Relaxed crystal structures

Sr5Sb2O2 (Ima2), relaxed in r2SCAN+rVV10:
{"group": "Ima2", "cell": {"a": 21.072, "b": 7.108, "c": 7.026}, "sites": [["Sr", "4b", 0.25, 0.1284, 0], ["Sr", "8c", 0.0031, 0.2489, 0.1246], ["Sr", "8c", 0.142, 0.5245, 0.8851], ["Sb", "8c", 0.111, 0.5041, 0.3708], ["O", "4a", 0, 0, 0.3754], ["O", "4b", 0.25, 0.076, 0.3388]]}

Sr3GeO5 (I4cm), relaxed in r2SCAN+rVV10:
{"group": "I4cm", "cell": {"a": 6.841, "c": 11.241}, "sites": [["Sr", "4a", 0, 0, 0], ["Sr", "8c", 0.1791, 0.6791, 0.2434], ["Ge", "4b", 0.5, 0, 0.4924], ["O", "4a", 0, 0, 0.235], ["O", "8c", 0.1417, 0.6417, 0.5898], ["O", "8c", 0.1418, 0.6418, 0.8951]]}

Sr2OI2 (Ibam), relaxed in r2SCAN+rVV10:
{"group": "Ibam", "cell": {"a": 7.4, "b": 13.069, "c": 6.489}, "sites": [["Sr", "8j", 0.1714, 0.0902, 0], ["O", "4a", 0, 0, 0.25], ["I", "8j", 0.1515, 0.3494, 0]]}

Sr4Bi2O (I4mm), relaxed in r2SCAN+rVV10:
{"group": "I4mm", "cell": {"a": 4.991, "c": 17.585}, "sites": [["Sr", "2a", 0, 0, 0], ["Sr", "2a", 0, 0, 0.3364], ["Sr", "4b", 0, 0.5, 0.1629], ["Bi", "2a", 0, 0, 0.5255], ["Bi", "2a", 0, 0, 0.8025], ["O", "2a", 0, 0, 0.1536]]}

Sr3SiO (Pnma), relaxed in r2SCAN+rVV10:
{"group": "Pnma", "cell": {"a": 7.104, "b": 10.054, "c": 7.102}, "sites": [["Sr", "4c", 0.0072, 0.25, 0.056], ["Sr", "8d", 0.223, 0.029, 0.7228], ["Si", "4c", 0.4807, 0.25, -0.0046], ["O", "4a", 0, 0, 0]]}

Sr3GeO (Pnma), relaxed in r2SCAN+rVV10:
{"group": "Pnma", "cell": {"a": 7.118, "b": 10.068, "c": 7.107}, "sites": [["Sr", "4c", 0.0078, 0.25, 0.0578], ["Sr", "8d", 0.2224, 0.0298, 0.722], ["Ge", "4c", 0.4795, 0.25, -0.0052], ["O", "4a", 0, 0, 0]]}
